Relaxed point defects in KTlSiSe3 (C2/m)

Each is one defect in a periodic cell, named by the atoms that it adds and removes. Nearby atoms may have rearranged, and its site needn't be the most stable one. Unless it was free, the lattice is the bulk crystal's, which may come from another functional.

Br in place of one Se atom (BrK8Se23Si8Tl8, charge +1), relaxed in r2SCAN+rVV10:
48
Lattice="-5.2121 -6.8516 7.904 5.2121 -6.8516 -7.904 12.954 0 0.1665" pbc="T T T"
Si 5.814 -6.855 -6.56
K 14.517 -6.853 -6.448
Se 7.92 -6.86 -5.942
Br 4.388 -6.85 -4.736
Tl 11.041 -6.849 -4.687
Se 7.247 -10.235 -3.188
Se 7.247 -3.455 -3.19
Se 13.77 -6.854 -3.123
Tl 13.64 -10.274 -2.992
Tl 13.642 -3.43 -2.992
Tl 7.325 -6.881 -2.894
Se 3.746 -10.269 -1.816
Se 3.747 -3.432 -1.817
Se 10.261 -6.846 -1.73
Si 5.944 -10.264 -1.387
Si 5.946 -3.437 -1.389
K 9.978 -10.27 -1.285
Si 12.471 -6.852 -1.323
K 3.487 -6.85 -1.282
K 9.972 -3.431 -1.285
Se -0.003 -11.968 0.017
Se 0.019 -8.582 -0.021
Se 0.027 -5.123 -0.022
Se 6.47 -12.002 0.068
Se 6.454 -8.546 0.097
Se 6.462 -5.157 0.089
Se 6.465 -1.701 0.073
Se 12.936 -1.737 0.185
K 2.983 -10.257 1.439
Si 0.529 -6.853 1.445
K 2.982 -3.453 1.437
K 9.386 -6.853 1.498
Si 6.991 -3.421 1.55
Si 6.992 -10.284 1.551
Se 2.711 -6.856 1.927
Se 9.195 -10.297 1.962
Se 9.194 -3.408 1.963
Tl -0.707 -10.059 3.147
Tl -0.709 -3.647 3.148
Se -0.811 -6.851 3.24
Tl 5.792 -6.848 3.215
Se 5.69 -10.285 3.347
Se 5.688 -3.424 3.346
Se 8.552 -6.854 4.831
Tl 1.973 -6.869 4.878
Se 5.018 -6.846 6.186
Si 7.21 -6.851 6.586
K -1.655 -6.85 6.583

Br in place of one Se atom (BrK8Se23Si8Tl8, charge -1), relaxed in r2SCAN+rVV10:
48
Lattice="-5.2121 -6.8516 7.904 5.2121 -6.8516 -7.904 12.954 0 0.1665" pbc="T T T"
Si 5.578 -7.534 -6.56
K 15.049 -6.916 -6.308
Se 7.838 -7.175 -6.063
Tl 10.805 -6.835 -4.768
Br 4.211 -6.176 -4.046
Se 13.597 -6.943 -3.169
Tl 14.111 -3.786 -3.217
Se 7.28 -10.361 -3.122
Tl 7.14 -6.893 -3.131
Se 7.389 -3.46 -3.136
Tl 13.657 -10.268 -2.872
Se 3.719 -10.067 -1.88
Se 10.156 -6.763 -1.674
Se 3.935 -3.027 -1.664
K 10.132 -10.329 -1.421
Si 5.893 -10.228 -1.387
Si 12.354 -6.881 -1.33
Si 6.114 -3.305 -1.318
K 3.305 -6.776 -1.159
K 10.106 -3.362 -1.235
Se 13.239 -1.942 -0.665
Se 0.129 -5.189 -0.039
Se 6.157 -11.951 0.139
Se 12.847 -8.633 0.139
Se 6.489 -8.5 0.054
Se 6.914 -1.625 0.099
Se 6.429 -5.063 0.171
Se 12.85 -12.292 0.287
K 3.037 -10.556 1.503
Si 7.035 -10.257 1.492
K 9.346 -6.951 1.474
Si 0.448 -6.921 1.464
K 3.066 -3.641 1.494
Se 9.256 -10.415 1.644
Si 7.15 -3.361 1.597
Se 2.617 -7.097 1.985
Se 9.333 -3.545 2.062
Tl -0.61 -3.299 3.024
Tl -0.587 -10.046 3.217
Tl 5.651 -6.838 3.174
Se -0.903 -6.725 3.214
Se 5.762 -3.203 3.324
Se 5.947 -10.112 3.428
Se 8.355 -6.428 4.556
Tl 1.824 -6.857 4.928
Se 4.949 -6.863 6.121
Si 7.191 -6.858 6.413
K -2.05 -6.666 6.504

Br in place of one Se atom (BrK8Se23Si8Tl8, atomic moments summing to 0.6 μB), relaxed in r2SCAN+rVV10:
48
Lattice="-5.2121 -6.8516 7.904 5.2121 -6.8516 -7.904 12.954 0 0.1665" pbc="T T T"
Si 5.716 -7.267 -6.607
K 14.742 -6.758 -6.392
Se 7.89 -7.133 -6.051
Tl 10.847 -6.704 -4.643
Br 4.256 -6.734 -4.3
Se 7.269 -10.527 -3.157
Se 13.616 -6.683 -3.15
Se 7.353 -3.704 -3.166
Tl 7.22 -6.944 -3.053
Tl 13.897 -3.495 -3.139
Tl 13.71 -10.113 -2.987
Se 3.749 -10.358 -1.812
Se 3.854 -3.445 -1.781
Se 10.179 -6.723 -1.611
Si 5.942 -10.372 -1.374
K 10.058 -10.203 -1.386
Si 6.049 -3.508 -1.372
Si 12.386 -6.775 -1.3
K 10.069 -3.301 -1.297
K 3.358 -6.934 -1.242
Se 13.133 -1.839 -0.438
Se 6.498 -8.541 -0.053
Se 6.674 -1.683 -0.071
Se 12.97 -8.596 0.045
Se 0.09 -5.138 0.068
Se 6.353 -11.994 0.246
Se 6.431 -5.122 0.257
Se 12.811 -12.152 0.361
K 3.063 -10.535 1.487
Si 7.056 -10.173 1.517
Si 0.5 -6.951 1.458
K 9.312 -6.794 1.529
K 3.085 -3.653 1.468
Si 7.083 -3.292 1.55
Se 9.277 -10.221 1.772
Se 9.288 -3.339 1.947
Se 2.677 -7.095 1.954
Tl -0.66 -3.442 3.128
Tl -0.608 -10.213 3.153
Se -0.875 -6.89 3.207
Tl 5.7 -6.738 3.208
Se 5.765 -3.087 3.327
Se 5.851 -9.975 3.378
Se 8.437 -6.392 4.687
Tl 1.88 -6.912 4.87
Se 4.957 -6.751 6.147
K -1.85 -6.968 6.48
Si 7.178 -6.751 6.48

Br in place of one Se atom (BrK8Se23Si8Tl8, charge +1), loosely relaxed in HSE06:
48
Lattice="-5.2121 -6.8516 7.904 5.2121 -6.8516 -7.904 12.954 0 0.1665" pbc="T T T"
Si 5.825 -6.855 -6.578
K 14.54 -6.853 -6.452
Se 7.918 -6.86 -5.938
Br 4.415 -6.85 -4.759
Tl 11.045 -6.849 -4.656
Se 7.228 -10.228 -3.175
Se 7.229 -3.459 -3.177
Se 13.756 -6.854 -3.109
Tl 13.646 -10.273 -3.029
Tl 13.649 -3.43 -3.028
Tl 7.344 -6.878 -2.899
Se 3.74 -10.269 -1.801
Se 3.74 -3.433 -1.801
Se 10.258 -6.846 -1.717
Si 5.931 -10.263 -1.38
Si 5.932 -3.436 -1.382
K 9.945 -10.271 -1.289
Si 12.459 -6.852 -1.316
K 3.458 -6.849 -1.279
K 9.94 -3.43 -1.289
Se 0.025 -8.562 -0.02
Se 0.033 -5.143 -0.022
Se 6.458 -11.987 0.068
Se 6.45 -8.561 0.097
Se 6.457 -5.141 0.088
Se 6.454 -1.716 0.074
Se 12.946 -11.979 0.177
Se 12.932 -1.727 0.179
K 3.012 -10.255 1.441
Si 0.538 -6.853 1.446
K 3.01 -3.457 1.44
Si 7.007 -10.285 1.539
K 9.42 -6.852 1.504
Si 7.007 -3.421 1.538
Se 9.202 -10.295 1.946
Se 2.717 -6.857 1.906
Se 9.202 -3.409 1.948
Tl -0.709 -10.025 3.187
Se -0.8 -6.851 3.23
Tl 5.791 -6.848 3.25
Tl -0.71 -3.681 3.186
Se 5.709 -10.287 3.329
Se 5.707 -3.424 3.327
Tl 1.973 -6.869 4.834
Se 8.538 -6.854 4.852
Se 5.011 -6.846 6.197
K -1.679 -6.851 6.579
Si 7.194 -6.852 6.595

Br in place of one Se atom (BrK8Se23Si8Tl8, atomic moments summing to 0.6 μB), relaxed in HSE06:
48
Lattice="-5.2121 -6.8516 7.904 5.2121 -6.8516 -7.904 12.954 0 0.1665" pbc="T T T"
Si 5.72 -7.279 -6.625
K 14.767 -6.755 -6.379
Se 7.889 -7.145 -6.061
Tl 10.858 -6.712 -4.618
Br 4.282 -6.716 -4.301
Se 7.321 -3.692 -3.151
Tl 13.874 -3.52 -3.152
Se 7.245 -10.517 -3.141
Tl 7.227 -6.939 -3.074
Se 13.595 -6.686 -3.135
Tl 13.717 -10.098 -3.01
Se 3.745 -10.372 -1.813
Se 3.844 -3.445 -1.771
Se 10.187 -6.712 -1.611
Si 5.926 -10.375 -1.363
K 10.032 -10.19 -1.397
Si 6.031 -3.506 -1.357
K 3.326 -6.946 -1.264
Si 12.384 -6.773 -1.286
K 10.048 -3.297 -1.294
Se 13.124 -1.836 -0.45
Se 6.498 -8.554 -0.063
Se 6.674 -1.694 -0.076
Se 12.971 -8.585 0.037
Se 0.095 -5.146 0.066
Se 6.346 -11.981 0.252
Se 6.433 -5.112 0.265
Se 12.825 -12.17 0.359
Si 0.5 -6.95 1.445
K 3.097 -10.525 1.481
Si 7.065 -10.173 1.497
K 9.359 -6.784 1.54
K 3.114 -3.654 1.474
Si 7.097 -3.293 1.536
Se 9.275 -10.217 1.769
Se 2.669 -7.091 1.942
Se 9.29 -3.339 1.948
Tl -0.61 -10.196 3.18
Se -0.85 -6.905 3.201
Tl 5.697 -6.754 3.228
Tl -0.658 -3.465 3.153
Se 5.787 -3.089 3.308
Se 5.88 -9.985 3.357
Se 8.42 -6.378 4.713
Tl 1.87 -6.896 4.851
Se 4.954 -6.757 6.16
K -1.861 -6.96 6.479
Si 7.162 -6.755 6.492

Br in place of one Se atom (BrK8Se23Si8Tl8, charge -1), relaxed in HSE06:
48
Lattice="-5.2121 -6.8516 7.904 5.2121 -6.8516 -7.904 12.954 0 0.1665" pbc="T T T"
Si 5.575 -7.546 -6.574
K 15.064 -6.917 -6.302
Se 7.819 -7.176 -6.082
Tl 10.814 -6.838 -4.735
Br 4.22 -6.174 -4.053
Tl 7.14 -6.888 -3.159
Se 13.572 -6.929 -3.156
Tl 14.058 -3.81 -3.212
Se 7.248 -10.366 -3.112
Se 7.373 -3.452 -3.115
Tl 13.669 -10.236 -2.903
Se 3.717 -10.073 -1.878
Se 10.164 -6.761 -1.669
Se 3.928 -3.025 -1.658
K 10.1 -10.326 -1.439
Si 5.879 -10.229 -1.372
Si 12.351 -6.872 -1.316
Si 6.1 -3.296 -1.305
K 3.28 -6.79 -1.182
K 10.114 -3.361 -1.23
Se 13.242 -1.94 -0.663
Se 0.126 -5.191 -0.038
Se 12.849 -8.617 0.134
Se 6.497 -8.516 0.053
Se 6.926 -1.634 0.092
Se 6.154 -11.939 0.152
Se 6.43 -5.048 0.174
Se 12.867 -12.327 0.275
K 3.08 -10.546 1.496
Si 7.043 -10.257 1.482
K 9.375 -6.96 1.487
Si 0.448 -6.919 1.454
K 3.101 -3.616 1.492
Si 7.167 -3.361 1.585
Se 9.252 -10.419 1.651
Se 2.61 -7.091 1.974
Se 9.337 -3.556 2.06
Tl -0.614 -3.303 3.05
Tl 5.643 -6.86 3.196
Se -0.888 -6.719 3.204
Tl -0.582 -10.025 3.254
Se 5.783 -3.197 3.305
Se 5.969 -10.126 3.408
Se 8.339 -6.409 4.564
Tl 1.814 -6.852 4.902
Se 4.956 -6.882 6.135
Si 7.187 -6.87 6.411
K -2.058 -6.674 6.504
